Relaxed point defects in Al3PS5Cu2Cd (P-4)

Each is one defect in a periodic cell, named by the atoms that it adds and removes. Nearby atoms may have rearranged, and its site needn't be the most stable one. Unless it was free, the lattice is the bulk crystal's, which may come from another functional.

Cd in place of one P atom (Al24Cd9Cu16P7S40, charge -3), relaxed in r2SCAN:
96
Lattice="7.624 7.624 0 -7.624 7.624 0 0 0 16.3333" pbc="T T T"
Al -1.957 2.003 0.021
Al -5.707 5.716 0.042
Al 1.914 5.66 0.014
Al -1.913 9.58 0.009
Cd 0.029 1.853 1.342
S -3.8 5.714 1.298
S 3.808 5.713 1.298
S -3.737 9.548 1.281
S 3.713 9.545 1.281
P -0.03 5.748 1.381
P 0.026 9.509 1.355
P -0.034 13.255 1.4
Cu -3.817 7.634 2.592
Cu 3.822 7.637 2.595
Cu -3.81 11.432 2.613
Cu 3.819 11.427 2.61
Al 0 3.782 2.745
Al 0.004 7.621 2.711
Al 0.007 11.387 2.726
Al -0.007 15.206 2.764
S -1.972 3.872 4.044
S 1.965 3.912 4.03
S -5.657 7.508 4.035
S 1.918 7.61 3.972
S -1.913 7.652 3.975
S -1.904 11.392 3.986
S 1.918 11.437 3.981
S 5.644 7.548 4.051
Al -1.894 1.903 5.141
Cu -5.712 9.524 5.186
Al -1.895 9.522 5.247
Al 1.94 5.745 5.273
Cu -1.906 5.764 5.307
Cu 1.903 9.522 5.255
Cu -1.907 13.277 5.321
Al 1.94 13.298 5.279
S -0.034 1.911 6.46
S 0.058 5.729 6.547
S -3.779 9.534 6.498
S -0.033 9.538 6.536
S 3.862 9.536 6.486
S -3.832 5.693 6.585
S 3.786 5.713 6.59
S 0.059 13.305 6.554
Cd -0.002 0.028 8.106
Cd -0.005 3.78 8.132
Cd -3.836 7.64 8.16
Cd 0.007 7.63 8.162
Cd 3.843 7.666 8.158
Cd -3.822 11.407 8.2
Cd 0.008 11.423 8.202
Cd 3.836 11.389 8.192
S -1.873 3.819 9.842
S 1.879 3.759 9.837
S -1.907 7.599 9.789
S 5.751 7.614 9.803
S -5.746 7.684 9.798
S 1.916 7.681 9.794
S -1.898 11.468 9.848
S 1.916 11.408 9.852
Al -1.89 5.726 11.05
Al 1.883 1.894 11.113
Cu 1.872 5.733 11.059
Al 5.74 5.749 11.072
Cu -1.9 9.514 11.109
Al 1.9 9.523 11.091
Cu 5.73 9.516 11.146
Cu 1.867 13.378 11.088
S -3.784 5.708 12.266
S -0.032 5.72 12.343
S 3.826 5.702 12.26
S -3.839 9.532 12.344
S 0.027 1.943 12.41
S 0.027 9.545 12.37
S 3.767 9.523 12.354
S -0.034 13.356 12.377
Al -3.82 7.582 13.562
Al -0.012 7.619 13.613
Al 3.803 7.571 13.568
Al -0.004 0.024 13.675
Cu -0.003 11.449 13.746
Cu -3.745 11.469 13.664
Cu 3.735 11.461 13.665
Cu -0.009 3.859 13.808
S -2.009 3.872 14.933
S 1.996 3.9 14.925
P -5.663 7.589 14.932
P -1.924 7.649 14.949
P 1.902 7.603 14.948
P 5.652 7.644 14.933
S -1.908 11.448 15.024
S 1.897 11.472 15.026
Al 1.971 1.997 16.299
Al -1.939 5.67 16.308
Al 5.681 5.722 16.33
Al 1.921 9.572 16.299

Cd in place of one P atom (Al24Cd9Cu16P7S40, charge +2, atomic moments summing to 0.4 μB), relaxed in r2SCAN:
96
Lattice="7.624 7.624 0 -7.624 7.624 0 0 0 16.3333" pbc="T T T"
Al 5.676 5.728 0
Al -5.66 5.701 0.061
Al 1.94 5.733 0.074
Al -1.812 9.571 0.071
Cd 0.186 1.906 1.005
S -3.789 5.72 1.333
S 3.83 5.715 1.316
S -3.739 9.566 1.304
S 3.775 9.552 1.294
P -0.031 5.67 1.397
P 0.087 9.537 1.419
P -0.008 13.397 1.391
Cu -3.812 3.813 2.618
Cu -3.768 7.636 2.599
Cu 3.814 7.634 2.587
Cu -3.765 11.46 2.632
Al 0.029 7.61 2.785
Al 0.03 11.461 2.786
Al 0.072 3.898 2.948
Al -7.54 7.554 2.939
S -1.911 3.745 3.969
S 2.011 3.838 4.042
S -5.602 7.591 4.043
S 1.959 7.59 3.979
S -1.9 7.651 3.977
S 5.713 7.69 3.957
S -1.89 11.42 3.989
S 1.952 11.473 3.988
Cu -1.837 5.696 5.236
Cu 1.9 9.529 5.246
Cu -1.84 13.378 5.24
Al -1.893 1.902 5.323
Al -5.662 5.69 5.324
Al 1.963 5.744 5.316
Cu -5.715 9.527 5.306
Al -1.866 9.534 5.281
S -3.761 5.683 6.518
S 0.077 5.704 6.537
S 3.858 5.733 6.518
S -3.751 9.543 6.515
S -0.008 9.532 6.542
S 3.831 9.532 6.514
S 0.072 13.339 6.545
S -0.026 1.899 6.561
Cd -3.808 7.619 8.145
Cd 0.003 3.813 8.212
Cd -0.012 7.62 8.185
Cd 3.805 7.634 8.186
Cd 7.6 7.609 8.213
Cd -3.791 11.444 8.185
Cd -0.013 11.429 8.206
Cd 3.808 11.418 8.208
S 1.923 3.797 9.849
S -1.926 7.596 9.821
S 1.898 7.641 9.827
S -5.707 7.658 9.809
S -1.906 3.808 9.86
S 5.692 7.553 9.855
S -1.911 11.425 9.874
S 1.897 11.413 9.858
Al 1.891 1.902 11.052
Al -1.907 5.716 11.051
Cu 1.906 5.726 11.137
Al 1.876 9.517 11.07
Cu 5.684 9.489 11.128
Al -1.926 13.304 11.105
Cu 1.869 13.371 11.108
Cu -1.918 9.493 11.152
S -3.801 5.672 12.321
S 0.018 1.933 12.35
S 3.812 5.593 12.416
S -0.045 5.72 12.363
S -3.865 9.507 12.396
S 3.746 9.508 12.366
S 0.017 9.559 12.395
S -0.038 13.33 12.389
Al 3.747 7.565 13.549
Al -0.026 0.026 13.562
Al -3.8 7.543 13.554
Al -0.019 7.631 13.593
Cu -0.094 3.82 13.671
Cu 3.707 11.417 13.689
Cu -0.019 11.45 13.76
Cu -3.882 11.302 13.875
S -2.004 3.885 14.935
P 5.664 7.62 14.901
P -5.724 7.62 14.968
P 1.884 7.605 14.979
P -1.919 7.659 14.99
S 1.732 3.865 15.083
S -1.914 11.43 15.078
S 1.876 11.484 15.06
Al -4.805 9.649 15.681
Al 5.437 9.609 16.116
Al -1.963 5.691 16.324
Al 1.937 9.578 16.304

Cd in place of one P atom (Al24Cd9Cu16P7S40, charge -2, atomic moments summing to 0.4 μB), relaxed in r2SCAN:
96
Lattice="7.624 7.624 0 -7.624 7.624 0 0 0 16.3333" pbc="T T T"
Al 1.933 5.643 0.024
Al 5.696 5.735 0.012
Al -1.88 9.58 0.011
Al -5.688 5.719 0.053
Cd 0.041 1.871 1.221
S -3.783 5.714 1.312
S 3.823 5.708 1.312
S -3.708 9.546 1.284
S 3.704 9.544 1.291
P -0.016 5.64 1.404
P 0.035 9.525 1.38
P -0.016 13.388 1.429
Cu -3.788 7.639 2.594
Cu 3.817 7.634 2.595
Cu -3.792 11.426 2.616
Cu 3.815 11.429 2.613
Al 0.014 7.583 2.707
Al 0.015 11.45 2.724
Al 0.012 0.093 2.896
Al 0.003 3.688 2.865
S 1.985 3.872 4.043
S -1.895 7.639 3.977
S 1.923 7.595 3.976
S -1.894 11.404 3.985
S 1.924 11.453 3.984
S -1.975 3.825 4.054
S -5.622 7.542 4.056
S 5.64 7.585 4.063
Cu -5.706 9.524 5.25
Al -1.875 9.523 5.242
Cu 1.901 9.523 5.243
Al 5.697 9.522 5.231
Al -5.681 5.681 5.292
Cu -1.894 5.744 5.299
Al 1.937 5.732 5.28
Cu -1.892 13.292 5.312
S -0.042 1.909 6.499
S 0.062 5.714 6.548
S -3.749 9.537 6.511
S -0.022 9.537 6.533
S 3.827 9.534 6.523
S -3.819 5.689 6.575
S 3.796 5.709 6.571
S 0.065 13.313 6.557
Cd 0.013 0.015 8.139
Cd 0.013 3.786 8.167
Cd -3.81 7.637 8.164
Cd 0.017 7.626 8.16
Cd 3.838 7.64 8.177
Cd -3.799 11.413 8.205
Cd 0.014 11.42 8.203
Cd 3.834 11.405 8.214
S 1.906 3.766 9.848
S -1.889 7.59 9.795
S 5.751 7.61 9.809
S -5.719 7.679 9.803
S 1.915 7.669 9.806
S -1.87 3.814 9.851
S 1.915 11.409 9.861
S -1.884 11.461 9.858
Al -1.877 5.72 11.059
Cu 1.892 5.729 11.082
Cu -5.745 5.754 11.095
Al -5.716 9.517 11.114
Cu -1.875 9.501 11.117
Al 1.903 9.52 11.092
Al -1.872 13.368 11.076
Cu 5.734 9.51 11.157
S -3.772 5.705 12.277
S 3.847 5.696 12.28
S 0.043 1.939 12.404
S -0.018 5.705 12.355
S -3.814 9.526 12.35
S 0.041 9.543 12.388
S 3.77 9.521 12.36
S -0.021 13.355 12.381
Al -3.784 7.579 13.562
Al 0.007 7.608 13.615
Al 3.802 7.57 13.57
Al 0.009 0.025 13.663
Cu -3.701 11.457 13.672
Cu 0.009 11.454 13.746
Cu 3.723 11.455 13.669
Cu 0.012 3.839 13.815
S -2.005 3.871 14.921
S 2.026 3.895 14.919
P -5.641 7.574 14.922
P 5.662 7.64 14.928
P -1.897 7.641 14.965
P 1.91 7.591 14.967
S -1.877 11.458 15.049
S 1.896 11.475 15.048
Al -5.554 9.607 16.241
Al -1.925 5.656 16.315
Al 1.912 9.568 16.303
Al 5.59 9.629 16.306

Cd in place of one Al atom (Al23Cd9Cu16P8S40, charge -1), loosely relaxed in r2SCAN:
96
Lattice="7.624 7.624 0 -7.624 7.624 0 0 0 16.3333" pbc="T T T"
Al 5.666 9.568 0.045
Al 1.933 13.268 0.001
Al -1.917 9.569 0.055
S -3.807 5.698 1.299
S 3.816 5.719 1.298
S 3.778 9.539 1.314
P -0.029 5.716 1.366
S -3.644 9.542 1.443
P 0.059 9.537 1.379
P -0.031 13.332 1.368
P -0.112 1.915 1.464
Cu -3.811 3.812 2.618
Cu -3.77 7.591 2.622
Cu 3.813 7.623 2.599
Cu -3.767 11.476 2.641
Al 0.008 7.621 2.73
Al 7.586 7.621 2.744
Al 0.007 11.438 2.744
Al -0.037 3.82 2.756
S -1.943 3.811 4.012
S 1.912 3.85 3.959
S -5.71 7.586 3.95
S -1.883 7.634 4.004
S 1.924 7.594 3.973
S 5.679 7.628 4.005
S -1.883 11.43 4.012
S 1.922 11.467 3.98
Al -1.903 1.908 5.248
Cu 1.891 1.904 5.21
Al 1.895 5.711 5.247
Cu 1.892 9.528 5.242
Al 1.894 13.349 5.248
Cu -1.888 5.723 5.293
Al -1.881 9.532 5.251
Cu -1.887 13.345 5.293
S -0.031 1.916 6.513
S -3.852 5.718 6.506
S 3.772 5.702 6.505
S -3.786 9.538 6.471
S -0.027 9.542 6.539
S 3.836 9.541 6.495
S 0.051 5.706 6.55
S 0.052 13.34 6.551
Cd -3.83 7.642 8.135
Cd 3.809 7.626 8.134
Cd 0.017 0.019 8.166
Cd -3.812 3.813 8.167
Cd 0.014 3.797 8.194
Cd 0.004 7.629 8.168
Cd -3.826 11.418 8.164
Cd 0.001 11.436 8.2
S -1.905 3.833 9.826
S -1.922 7.602 9.78
S 5.715 7.602 9.779
S -5.709 7.666 9.815
S 1.918 7.663 9.797
S 1.916 11.405 9.84
S -1.924 11.457 9.827
S 1.914 3.778 9.854
Al -1.901 5.735 11.045
Al 5.712 5.735 11.045
Cu -5.719 5.728 11.106
Cu 1.905 5.738 11.102
Al -5.716 9.52 11.108
Cu -1.911 9.515 11.11
Al 1.909 9.518 11.08
Cu 5.728 9.513 11.11
S -3.762 5.684 12.323
S -0.04 5.733 12.332
S 3.852 5.733 12.327
S -0.05 13.306 12.329
S 0.025 1.918 12.38
S -3.835 9.54 12.374
S 0.027 9.547 12.354
S 3.788 9.545 12.351
Al -3.809 7.59 13.575
Al -0.007 7.631 13.6
Al 3.816 7.629 13.589
Al -0.001 15.213 13.585
Cu -0.039 3.858 13.728
Cu 3.85 3.853 13.713
Cu -0.002 11.434 13.743
Cu 3.811 11.435 13.727
S 1.914 4.011 14.886
P -5.711 7.439 14.865
S -1.928 3.796 15.038
P 1.91 7.63 14.955
P 5.712 7.649 14.964
P -1.913 7.651 14.966
S -1.902 11.419 15.038
S 1.913 11.417 15.022
Al -1.952 5.687 16.31
Al 1.934 5.697 16.321
Al 5.668 5.682 16.31
Cd -5.7 9.528 16.295
Al 1.951 9.559 16.312

Al in place of one S atom (Al25Cd8Cu16P8S39, charge +1), relaxed in r2SCAN:
96
Lattice="7.624 7.624 0 -7.624 7.624 0 0 0 16.3333" pbc="T T T"
Al -1.932 1.958 0.017
Al -1.898 9.584 0.022
S -3.773 5.712 1.296
S 3.843 5.721 1.295
P 0.095 9.534 1.346
S -3.801 9.554 1.288
S 3.822 9.552 1.313
P 0.046 13.373 1.299
P 0.041 1.914 1.362
P 0.025 5.698 1.37
Cu -3.763 7.639 2.546
Cu -3.754 3.826 2.615
Cu 3.841 7.632 2.586
Cu -3.724 11.445 2.58
Al 0.183 11.481 2.638
Al -0.03 3.795 2.728
Al 0.069 7.62 2.707
Al 0.004 15.242 2.701
S -1.744 11.532 3.769
S -5.666 7.616 3.933
S -1.869 7.638 3.89
S -1.898 3.795 4.023
S 1.997 3.804 3.97
S 1.972 7.58 3.987
S 5.719 7.653 3.971
S 2.007 11.5 4.003
Al -1.855 9.625 4.979
Cu 1.466 1.873 5.061
Cu 1.869 9.539 5.249
Cu -1.863 13.326 5.218
Al 1.908 5.714 5.264
Al -5.69 5.76 5.283
Cu -1.894 5.768 5.267
Al 5.67 9.516 5.28
Al -3.999 10.46 6.014
S -0.121 9.553 6.45
S 3.812 5.294 6.462
S 0.063 5.709 6.525
S 3.8 9.476 6.547
S 0.054 13.365 6.521
S -0.122 1.914 6.625
S -3.823 5.947 6.552
Cd -3.946 8.09 8.026
Cd -3.821 3.911 8.123
Cd 3.827 7.451 8.115
Cd -0.068 7.671 8.14
Cd -0.021 11.422 8.148
Cd 0.014 3.871 8.261
Cd 0.027 15.196 8.252
Cd -3.938 10.841 8.648
S -2.003 7.604 9.721
S 1.891 7.656 9.738
S -1.953 3.848 9.831
S 5.681 7.577 9.8
S 1.898 11.425 9.803
S -5.705 7.674 9.867
S -1.865 11.464 9.878
S 1.765 3.85 10.064
Al -1.946 5.765 11.037
Al 1.906 9.523 11.033
Al 5.716 5.731 11.101
Cu -1.901 9.462 11.098
Cu 5.698 9.517 11.092
Cu 1.901 13.343 11.118
Al 1.825 1.887 11.177
Cu 1.874 5.871 11.196
S 0.038 9.546 12.347
S 3.767 9.546 12.342
S -0.048 1.908 12.424
S -3.786 5.718 12.364
S -0.089 5.736 12.373
S 3.839 5.712 12.372
S -3.844 9.557 12.356
S -0.028 13.33 12.38
Al -3.784 7.642 13.578
Al 0.002 7.645 13.598
Al 3.817 7.636 13.578
Al -0.009 15.233 13.628
Cu -3.8 3.815 13.714
Cu -3.803 11.435 13.738
Cu 0.007 11.429 13.74
Cu -0.011 3.832 13.75
P -5.685 7.621 14.944
S -1.916 3.808 15.035
S 1.916 3.825 15.015
P 1.923 7.6 14.956
P -1.894 7.659 14.983
P 5.702 7.656 14.98
S -1.902 11.429 15.032
S 1.931 11.453 15.011
Al -5.626 5.699 16.3
Al -1.918 5.688 16.311
Al 1.971 5.673 16.329
Al -5.652 9.571 16.292
Al 1.994 9.564 16.279
Al -1.926 13.313 16.301

Al in place of one S atom (Al25Cd8Cu16P8S39, charge +3), loosely relaxed in r2SCAN:
96
Lattice="7.624 7.624 0 -7.624 7.624 0 0 0 16.3333" pbc="T T T"
S -3.796 5.718 1.268
S 3.827 5.699 1.266
S 3.816 9.544 1.308
P 0.003 1.921 1.382
P -0.025 5.713 1.352
P 0.089 9.548 1.357
P -0.025 13.341 1.354
Al -3.668 9.545 1.901
Cu -3.822 3.83 2.593
Cu 3.804 7.611 2.567
Al -0.03 3.83 2.74
Al 0.043 7.62 2.699
Al 7.596 7.617 2.722
Al 0.043 11.452 2.72
Cu -3.821 7.308 2.846
Cu 3.806 4.146 2.869
S 5.692 7.648 3.945
S -1.901 7.691 3.946
S -1.933 3.792 3.959
S 1.885 3.827 4.002
S -5.739 7.611 3.993
S 1.924 7.596 3.951
S -1.903 11.362 3.956
S 1.923 11.467 3.964
Cu -1.935 5.739 5.223
Cu 5.686 5.703 5.213
Cu 1.894 9.527 5.231
Cu 1.872 1.902 5.296
Al 1.872 5.752 5.295
Al 5.708 9.53 5.257
Al 1.872 13.312 5.296
Al -1.897 9.524 5.353
S -0.059 1.91 6.524
S -3.857 5.717 6.492
S -0.015 5.736 6.501
S 3.769 5.707 6.489
S -3.8 9.527 6.513
S -0.014 9.536 6.53
S 3.824 9.532 6.479
S -0.02 13.312 6.497
Cd -0.026 3.824 8.175
Cd 3.806 3.821 8.194
Cd -3.818 7.605 8.183
Cd 0.002 7.623 8.194
Cd 3.821 7.632 8.151
Cd 7.604 7.609 8.152
Cd 0.003 11.44 8.211
Cd 3.815 11.42 8.171
S -1.914 3.818 9.839
S 1.886 3.8 9.819
S -5.74 7.644 9.798
S -1.908 7.577 9.816
S 5.716 7.593 9.806
S 1.921 7.655 9.805
S -1.91 11.446 9.84
S 1.917 11.43 9.839
Al 1.89 1.903 11.033
Al 5.718 5.72 11.048
Cu -5.723 5.746 11.118
Al -1.905 5.703 11.063
Cu 1.905 5.733 11.096
Cu -1.896 9.504 11.102
Al 1.915 9.532 11.051
Cu 5.72 9.507 11.113
S 3.845 5.71 12.339
S -3.85 9.552 12.32
S 0.034 1.923 12.361
S -3.782 5.698 12.358
S -0.014 5.676 12.361
S 0.035 9.547 12.356
S 3.783 9.553 12.354
S -0.032 13.313 12.369
Al -3.808 7.641 13.518
Al 0.031 7.612 13.543
Al 3.818 7.628 13.55
Al 7.616 7.625 13.564
Cu -3.809 3.812 13.72
Cu 0.011 3.801 13.742
Cu 3.806 3.814 13.653
Cu -0.003 11.434 13.739
P -5.691 7.592 14.941
P -1.908 7.638 14.918
P 1.921 7.598 14.947
P 5.715 7.659 14.949
S -1.909 3.807 15.018
S 1.952 3.827 15.007
S -1.942 11.455 14.98
S 1.918 11.451 15.018
Al -1.642 9.587 16.138
Al 1.738 1.937 16.171
Al -1.952 1.952 16.328
Al -1.921 5.691 16.277
Al 1.916 5.691 16.326
Al 5.705 5.714 16.281
Al 2.012 9.559 16.271
Al 1.919 13.3 16.328

Al in place of one S atom (Al25Cd8Cu16P8S39, charge -1), loosely relaxed in r2SCAN:
96
Lattice="7.624 7.624 0 -7.624 7.624 0 0 0 16.3333" pbc="T T T"
Al -1.945 1.949 0.014
Al -5.678 5.684 0.004
Al 1.947 5.663 0.003
Al -1.917 9.572 0.036
S -3.796 5.717 1.283
P -0.027 5.707 1.312
S 3.826 5.695 1.29
S -3.81 9.536 1.307
S 3.804 9.539 1.305
P -0.028 13.338 1.317
P 0.004 1.914 1.354
P 0.066 9.537 1.369
Cu -3.813 3.823 2.595
Cu -3.773 7.622 2.595
Cu 3.812 7.611 2.576
Cu -3.768 11.429 2.617
Al -0.069 3.825 2.714
Al 0.068 7.592 2.701
Al 7.559 7.613 2.7
Al 0.07 11.466 2.72
S 1.857 3.848 3.866
S -5.765 7.593 3.866
S -1.831 7.618 3.891
S -1.829 11.436 3.903
S -1.961 3.808 3.986
S 1.962 7.539 3.982
S 5.665 7.629 3.977
S 1.963 11.521 3.993
Cu 1.508 1.91 5.097
Al -1.8 9.523 5.217
Cu 1.945 9.526 5.182
Al 5.617 9.53 5.245
Al 1.919 5.632 5.27
Al -5.703 5.804 5.273
Cu -1.929 5.757 5.266
Cu -1.923 13.309 5.261
Al -4.097 9.553 6.114
S 0.042 5.692 6.519
S 0.087 9.536 6.498
S 3.779 9.536 6.545
S 0.043 13.352 6.521
S -0.221 1.913 6.557
S 3.783 5.394 6.561
S -3.842 6.029 6.572
Cd -3.792 3.969 8.091
Cd 3.84 7.464 8.056
Cd -0.007 7.64 8.136
Cd 0.061 3.81 8.202
Cd -7.555 7.626 8.176
Cd -0.017 11.417 8.164
Cd -3.78 8.124 8.349
Cd -3.807 10.945 8.381
S -1.916 3.833 9.819
S 5.711 7.584 9.773
S 1.945 7.657 9.764
S 1.936 11.423 9.81
S -5.748 7.633 9.914
S -1.828 7.551 9.873
S -1.838 11.483 9.911
S 1.86 3.828 9.962
Al 1.935 9.522 11.027
Al 1.847 1.903 11.124
Al -1.879 5.687 11.097
Al 5.743 5.756 11.086
Cu -1.877 9.505 11.134
Cu 5.711 9.504 11.079
Cu 1.905 5.817 11.155
Cu 1.906 13.304 11.155
S -0.022 1.926 12.406
S -3.763 5.706 12.377
S -0.018 5.691 12.414
S 3.861 5.71 12.37
S -3.848 9.548 12.351
S 0.08 9.544 12.368
S 3.787 9.544 12.351
S -0.029 13.339 12.409
Al -0.005 0.007 13.625
Al -3.802 7.64 13.578
Al 0.016 7.632 13.599
Al 3.816 7.63 13.576
Cu -3.806 11.432 13.724
Cu 3.811 11.431 13.723
Cu -0.001 3.807 13.786
Cu 0.007 11.429 13.753
S -1.928 3.802 15.032
S 1.929 3.806 15.031
P -5.699 7.607 14.963
P 1.927 7.6 14.965
P 5.699 7.649 14.972
P -1.904 7.67 14.956
S -1.911 11.407 15.022
S 1.924 11.447 15.027
Al -1.953 5.704 16.284
Al 5.668 5.669 16.291
Al -5.668 9.556 16.324
Al 1.962 9.563 16.305

Al in place of one S atom (Al25Cd8Cu16P8S39, charge -3), loosely relaxed in r2SCAN:
96
Lattice="7.624 7.624 0 -7.624 7.624 0 0 0 16.3333" pbc="T T T"
Al -5.651 5.666 0.01
Al 1.948 9.573 0.011
Al -1.848 5.741 0.074
Al 1.943 5.721 0.12
S 3.918 5.599 1.223
S 3.881 9.613 1.207
S -3.776 5.724 1.293
S -3.812 9.539 1.277
P -0.038 9.608 1.289
P -0.01 13.358 1.29
P 0.054 1.968 1.371
P 0.039 5.855 1.536
Cu 4.07 7.598 2.231
Cu -3.814 3.822 2.601
Cu -3.825 7.63 2.591
Cu 3.76 3.775 2.661
Al -7.541 7.624 2.676
Al -0.089 11.466 2.689
Al 0.032 3.865 2.801
Al 0.096 7.924 2.974
S 5.795 7.524 3.81
Al 2.447 7.628 3.882
S 1.837 11.554 3.857
S -1.935 3.772 3.954
S -5.674 7.576 3.981
S -2.004 7.636 3.992
S -1.969 11.397 3.994
S 1.914 3.724 4.054
Cu 1.122 9.526 4.728
Al 5.485 9.404 5.069
Cu 1.735 1.822 5.331
Cu -1.921 5.704 5.302
Al 1.98 5.68 5.346
Cu 5.639 5.714 5.293
Al -2.026 9.494 5.276
Al 1.9 13.317 5.274
S 3.305 9.039 5.525
S -0.287 1.828 6.471
S 0.02 13.303 6.52
S -3.877 5.464 6.552
S 0.022 5.598 6.589
S -3.903 9.466 6.557
S -0.208 9.539 6.6
S 3.845 5.728 6.743
Cd 3.877 8.107 8.029
Cd -3.79 7.434 8.102
Cd 0.068 7.545 8.15
Cd 3.962 10.827 8.087
Cd -0.143 3.701 8.213
Cd 7.541 7.596 8.167
Cd -3.763 11.394 8.24
Cd 0.064 11.448 8.247
S 1.879 3.75 9.832
S -5.716 7.649 9.769
S -1.896 7.578 9.791
S 1.956 7.642 9.8
S 5.723 7.531 9.883
S -1.864 11.415 9.922
S 1.97 11.427 9.865
S -1.886 3.856 10.003
Al 1.923 9.518 11.035
Cu -5.704 5.742 11.101
Cu 1.919 5.716 11.078
Al -1.859 5.753 11.113
Al -5.708 9.498 11.054
Cu -1.881 9.452 11.145
Cu 5.748 9.471 11.149
Al -1.872 13.319 11.117
S 0.079 1.923 12.398
S -3.765 5.735 12.375
S 0.019 5.748 12.4
S 3.843 5.707 12.374
S -3.843 9.532 12.37
S 0.068 9.528 12.376
S 3.783 9.547 12.38
S 0.011 13.313 12.408
Al -7.592 7.622 13.597
Al -3.793 7.626 13.611
Al 0.042 7.644 13.637
Al 3.814 7.633 13.588
Cu -3.747 3.843 13.741
Cu 0.051 3.843 13.74
Cu 3.783 3.812 13.729
Cu 0.063 11.407 13.749
P 5.734 7.685 14.935
S -1.895 11.429 14.937
S -1.841 3.893 15.04
P -5.694 7.611 14.982
P 1.941 7.606 15.013
P -1.886 7.656 14.977
S 1.966 11.444 15.024
S 1.921 3.869 15.075
Al -1.907 13.319 16.226
Al -1.871 1.999 16.308
Al 1.955 1.966 16.316
Al -1.945 9.616 16.296

Al in place of one S atom (Al25Cd8Cu16P8S39, charge +2, atomic moments summing to 0.4 μB), relaxed in r2SCAN:
96
Lattice="7.624 7.624 0 -7.624 7.624 0 0 0 16.3333" pbc="T T T"
S -3.797 5.729 1.265
P -0.025 5.707 1.349
S 3.825 5.685 1.262
S 3.82 9.542 1.306
P -0.027 13.338 1.35
P -0.053 1.917 1.387
P 0.158 9.54 1.364
Al -3.723 9.544 1.675
Cu -3.82 3.835 2.588
Cu 3.807 7.603 2.564
Al -0.045 3.824 2.739
Al 0.06 7.618 2.694
Al 7.578 7.615 2.72
Al 0.057 11.442 2.711
Cu -3.819 7.332 2.835
Cu 3.803 4.117 2.854
S -1.891 7.692 3.931
S -1.895 11.364 3.941
S -1.942 3.8 3.973
S 1.875 3.822 3.996
S -5.751 7.608 3.984
S 1.935 7.588 3.962
S 5.682 7.638 3.962
S 1.931 11.473 3.972
Cu -1.936 5.755 5.226
Cu 1.895 9.528 5.233
Cu -1.934 13.31 5.219
Cu 1.866 1.897 5.285
Al 1.866 5.737 5.287
Al -1.898 9.527 5.321
Al 5.706 9.53 5.255
Al 1.868 13.323 5.29
S -0.062 1.913 6.527
S -3.861 5.725 6.493
S -0.014 5.731 6.51
S 3.763 5.697 6.488
S -3.798 9.532 6.495
S -0.022 9.536 6.525
S 3.825 9.535 6.485
S -0.015 13.316 6.508
Cd 3.819 7.625 8.143
Cd -3.807 3.806 8.17
Cd -0.025 3.822 8.186
Cd 3.807 3.81 8.19
Cd -3.817 7.62 8.174
Cd 0.001 7.626 8.189
Cd 7.607 7.613 8.159
Cd 0.006 11.434 8.209
S -1.919 3.832 9.846
S 1.891 3.795 9.825
S -1.911 7.589 9.811
S 5.71 7.591 9.804
S -5.732 7.651 9.797
S 1.921 7.656 9.8
S -1.909 11.449 9.838
S 1.921 11.43 9.84
Al 1.895 1.901 11.048
Cu -5.716 5.747 11.119
Al -1.905 5.722 11.073
Cu 1.906 5.733 11.099
Cu -1.899 9.51 11.109
Al 1.914 9.529 11.054
Cu 5.72 9.51 11.108
Al -1.901 13.345 11.056
S 3.846 5.698 12.342
S 3.784 9.547 12.349
S -3.848 9.553 12.333
S 0.031 1.93 12.357
S -3.779 5.719 12.365
S -0.016 5.691 12.361
S 0.039 9.547 12.353
S -0.028 13.331 12.364
Al 3.82 7.618 13.547
Al 0 0.012 13.574
Al 0.024 7.622 13.559
Al -3.806 7.651 13.561
Cu -3.805 3.816 13.706
Cu 0.004 3.809 13.741
Cu 3.809 3.813 13.688
Cu 0.012 11.441 13.723
P 1.929 7.593 14.94
P 5.712 7.648 14.943
P -1.894 7.654 14.937
S -1.916 3.806 15.017
S 1.93 3.807 15.02
P -5.704 7.604 14.959
S -1.909 11.433 14.988
S 1.928 11.452 15.009
Al 1.778 1.934 16.282
Al -1.921 5.696 16.268
Al 1.915 5.676 16.313
Al -1.687 9.585 16.266
Al 2.022 9.559 16.265
Al 5.666 9.57 16.321
Al -1.921 13.314 16.267
Al 1.917 13.301 16.318
